Relaxed structures: I4/mmm Mn3Ga(112) on P6/mmm NbB2(0001)

2 cells of Mn3Ga(112) on 6 of NbB2(0001), with [1-10] along [1-100]; the film is strained by +2.7% and −0.2% in the plane and −1.4% along its normal. The learned potential PET-MAD placed the film on the substrate, for up to three pairs of terminations. DFT then relaxed up to 6 Å on each side of the interface, with the rest of the substrate held and the rest of the film rigid, and the same atoms of each slab alone.

The interface (48 B, 12 Ga, 36 Mn and 24 Nb atoms), relaxed in r2SCAN+rVV10:
120
Lattice="0 5.3663 0 -9.2947 0 0 0 0 38.4" pbc="T T F"
B -7.747 0.89 6.914
B -4.649 0.89 6.914
B -1.551 0.89 6.914
B -6.197 1.786 6.913
B -3.099 1.786 6.913
B -0.001 1.786 6.913
B -6.198 3.573 6.914
B -3.1 3.573 6.914
B -0.002 3.573 6.914
B -7.746 4.469 6.913
B -4.648 4.469 6.913
B -1.55 4.469 6.913
Nb -7.747 2.68 8.546
Nb -4.649 2.68 8.546
Nb -1.55 2.68 8.546
Nb -6.198 5.363 8.546
Nb -3.099 5.363 8.546
Nb -0.001 5.363 8.546
B -7.747 0.893 10.217
B -4.648 0.893 10.217
B -1.55 0.893 10.217
B -6.197 1.787 10.217
B -3.099 1.787 10.217
B 0 1.787 10.217
B -6.197 3.576 10.217
B -3.099 3.576 10.217
B -0.001 3.576 10.217
B -7.746 4.47 10.217
B -4.648 4.47 10.217
B -1.549 4.47 10.217
Nb -6.196 0 11.876
Nb -3.098 0 11.876
Nb 0 0 11.876
Nb -7.746 2.683 11.876
Nb -4.647 2.683 11.876
Nb -1.549 2.683 11.876
B -7.746 0.894 13.536
B -4.647 0.894 13.536
B -1.549 0.894 13.536
B -6.196 1.789 13.536
B -3.098 1.789 13.536
B 0 1.789 13.536
B -6.196 3.578 13.536
B -3.098 3.578 13.536
B 0 3.578 13.536
B -7.746 4.472 13.536
B -4.647 4.472 13.536
B -1.549 4.472 13.536
Nb -9.294 0.008 15.181
Nb -6.197 0.006 15.189
Nb -3.097 0.007 15.186
Nb -7.745 2.685 15.184
Nb -4.646 2.688 15.182
Nb -1.546 2.687 15.188
B -9.293 1.797 16.845
B -4.648 4.481 16.845
B -7.737 0.902 16.868
B -4.647 0.912 16.86
B -1.556 0.903 16.866
B -6.199 1.796 16.886
B -3.096 1.796 16.877
B -9.292 3.593 16.862
B -6.203 3.581 16.867
B -3.091 3.587 16.861
B -7.743 4.476 16.878
B -1.549 4.481 16.873
Nb -9.291 0.043 18.409
Nb -4.639 2.736 18.403
Nb -1.513 2.683 18.427
Nb -6.159 5.351 18.424
Nb -3.134 5.357 18.43
Nb -7.79 2.675 18.454
Ga -0.047 1.802 20.678
Mn -7.164 0.491 20.806
Mn -2.217 0.49 20.813
Ga -4.717 1.619 20.792
Mn -6.856 3.202 20.818
Mn -2.536 3.184 20.788
Mn -4.688 4.427 20.753
Mn -0.043 4.35 20.799
Mn -5.39 0.429 22.983
Mn -0.682 0.446 22.977
Mn -7.711 1.818 22.971
Mn -3.058 1.788 22.969
Mn -5.335 3.115 23.002
Mn -0.755 3.122 22.973
Ga -7.696 4.471 22.982
Ga -3.065 4.494 22.98
Mn -8.389 0.455 25.145
Mn -3.75 0.45 25.137
Ga -6.069 1.789 25.135
Ga -1.426 1.791 25.137
Mn -8.399 3.14 25.136
Mn -3.738 3.136 25.149
Mn -6.071 4.473 25.137
Mn -1.424 4.481 25.133
Mn -6.773 0.454 27.29
Mn -2.126 0.454 27.29
Mn -9.097 1.795 27.29
Mn -4.449 1.795 27.29
Mn -6.773 3.137 27.29
Mn -2.126 3.137 27.29
Ga -9.097 4.478 27.29
Ga -4.449 4.478 27.29
Mn -5.132 0.454 29.423
Mn -0.485 0.454 29.423
Ga -7.456 1.795 29.423
Ga -2.809 1.795 29.423
Mn -5.132 3.137 29.423
Mn -0.485 3.137 29.423
Mn -7.456 4.478 29.423
Mn -2.809 4.478 29.423
Mn -8.139 0.454 31.556
Mn -3.491 0.454 31.556
Mn -5.815 1.795 31.556
Mn -1.168 1.795 31.556
Mn -8.139 3.137 31.556
Mn -3.491 3.137 31.556
Ga -5.815 4.478 31.556
Ga -1.168 4.478 31.556

The strained slab of I4/mmm Mn3Ga(112) alone (12 Ga and 36 Mn atoms), relaxed in r2SCAN+rVV10:
48
Lattice="0 5.3663 0 -9.2947 0 0 0 0 24" pbc="T T F"
Mn -6.944 0.488 6.493
Mn -2.297 0.488 6.493
Ga -9.266 1.823 6.484
Ga -4.618 1.823 6.484
Mn -6.944 3.158 6.493
Mn -2.297 3.158 6.493
Mn -9.286 4.506 6.557
Mn -4.639 4.506 6.557
Mn -7.688 1.823 8.733
Mn -3.04 1.823 8.733
Mn -5.322 0.486 8.763
Mn -0.674 0.486 8.763
Mn -5.322 3.159 8.763
Mn -0.675 3.159 8.763
Ga -7.649 4.506 8.753
Ga -3.002 4.506 8.753
Mn -8.357 0.48 10.923
Mn -3.709 0.48 10.923
Ga -6.04 1.822 10.917
Ga -1.393 1.822 10.917
Mn -8.357 3.165 10.923
Mn -3.709 3.165 10.923
Mn -6.043 4.505 10.909
Mn -1.396 4.505 10.909
Mn -6.742 0.481 13.066
Mn -2.095 0.481 13.066
Mn -9.066 1.822 13.066
Mn -4.418 1.822 13.066
Mn -6.742 3.164 13.066
Mn -2.095 3.164 13.066
Ga -9.066 4.505 13.066
Ga -4.418 4.505 13.066
Mn -5.101 0.481 15.199
Mn -0.454 0.481 15.199
Ga -7.425 1.822 15.199
Ga -2.777 1.822 15.199
Mn -5.101 3.164 15.199
Mn -0.454 3.164 15.199
Mn -7.425 4.505 15.199
Mn -2.777 4.505 15.199
Mn -8.108 0.481 17.332
Mn -3.46 0.481 17.332
Mn -5.784 1.822 17.332
Mn -1.137 1.822 17.332
Mn -8.108 3.164 17.332
Mn -3.46 3.164 17.332
Ga -5.784 4.505 17.332
Ga -1.137 4.505 17.332

The interface (48 B, 12 Ga, 36 Mn and 24 Nb atoms), relaxed in r2SCAN+rVV10:
120
Lattice="0 5.3663 0 -9.2947 0 0 0 0 38.4" pbc="T T F"
Nb -9.292 0.001 7.142
Nb -6.194 0.001 7.142
Nb -3.096 0.001 7.142
Nb -7.743 2.684 7.142
Nb -4.645 2.684 7.142
Nb -1.547 2.684 7.142
B -7.745 0.895 8.635
B -4.647 0.895 8.635
B -1.549 0.895 8.635
B -6.196 1.788 8.636
B -3.098 1.788 8.636
B 0 1.788 8.636
B -6.196 3.578 8.635
B -3.098 3.578 8.635
B 0 3.578 8.635
B -7.745 4.471 8.636
B -4.647 4.471 8.636
B -1.549 4.471 8.636
Nb -9.293 0 10.362
Nb -6.195 0 10.362
Nb -3.097 0 10.362
Nb -7.744 2.683 10.362
Nb -4.646 2.683 10.362
Nb -1.548 2.683 10.362
B -7.746 0.894 11.999
B -4.647 0.894 11.999
B -1.549 0.894 11.999
B -6.196 1.789 11.999
B -3.098 1.789 11.999
B 0 1.789 11.999
B -6.196 3.578 11.999
B -3.098 3.578 11.999
B 0 3.578 11.999
B -7.746 4.472 11.999
B -4.647 4.472 11.999
B -1.549 4.472 11.999
Nb -6.196 0 13.659
Nb -3.098 0 13.659
Nb 0 0 13.659
Nb -7.746 2.683 13.659
Nb -4.647 2.683 13.659
Nb -1.549 2.683 13.659
B -7.746 0.892 15.326
B -4.649 0.892 15.31
B -1.55 0.89 15.325
B -6.194 1.787 15.32
B -3.102 1.786 15.32
B -0.002 1.788 15.313
B -6.198 3.576 15.326
B -3.098 3.576 15.323
B -0.002 3.574 15.303
B -7.747 4.468 15.319
B -4.649 4.473 15.314
B -1.549 4.466 15.319
Nb -7.756 2.684 16.946
Nb -4.646 2.69 16.94
Nb -1.544 2.679 16.943
Nb -9.294 5.354 16.931
Nb -6.195 5.361 16.942
Nb -3.104 5.358 16.94
B -4.649 0.896 18.502
B -0.004 3.565 18.529
B -0.003 1.791 18.578
B -4.652 4.503 18.635
B -1.532 4.457 18.638
B -7.758 0.904 18.739
B -1.546 0.892 18.746
B -6.171 1.774 18.657
B -3.132 1.772 18.669
B -6.2 3.571 18.726
B -3.104 3.571 18.729
B -7.774 4.464 18.656
Mn -6.906 5.072 20.537
Mn -2.327 5.072 20.55
Mn -4.636 1.037 20.6
Mn -9.276 1.085 20.596
Mn -6.944 2.396 20.565
Mn -2.292 2.383 20.561
Ga -9.282 3.769 20.723
Ga -4.645 3.733 20.753
Ga -2.979 1.041 22.752
Ga -7.617 1.056 22.752
Mn -5.282 2.385 22.8
Mn -0.673 2.389 22.785
Mn -7.614 3.728 22.77
Mn -2.962 3.739 22.787
Mn -5.317 5.096 22.799
Mn -0.639 5.096 22.792
Mn -6.01 1.054 24.925
Mn -1.364 1.05 24.924
Mn -8.33 2.39 24.92
Mn -3.673 2.388 24.929
Ga -5.999 3.733 24.927
Ga -1.351 3.738 24.927
Mn -8.317 5.08 24.924
Mn -3.682 5.077 24.926
Ga -9.037 1.05 27.071
Ga -4.389 1.05 27.071
Mn -6.713 2.392 27.071
Mn -2.066 2.392 27.071
Mn -9.037 3.734 27.071
Mn -4.389 3.734 27.071
Mn -6.713 5.075 27.071
Mn -2.066 5.075 27.071
Mn -7.396 1.05 29.204
Mn -2.748 1.05 29.204
Mn -5.072 2.392 29.204
Mn -0.425 2.392 29.204
Ga -7.396 3.734 29.204
Ga -2.748 3.734 29.204
Mn -5.072 5.075 29.204
Mn -0.425 5.075 29.204
Ga -5.755 1.05 31.337
Ga -1.108 1.05 31.337
Mn -8.079 2.392 31.337
Mn -3.431 2.392 31.337
Mn -5.755 3.734 31.337
Mn -1.108 3.734 31.337
Mn -8.079 5.075 31.337
Mn -3.431 5.075 31.337
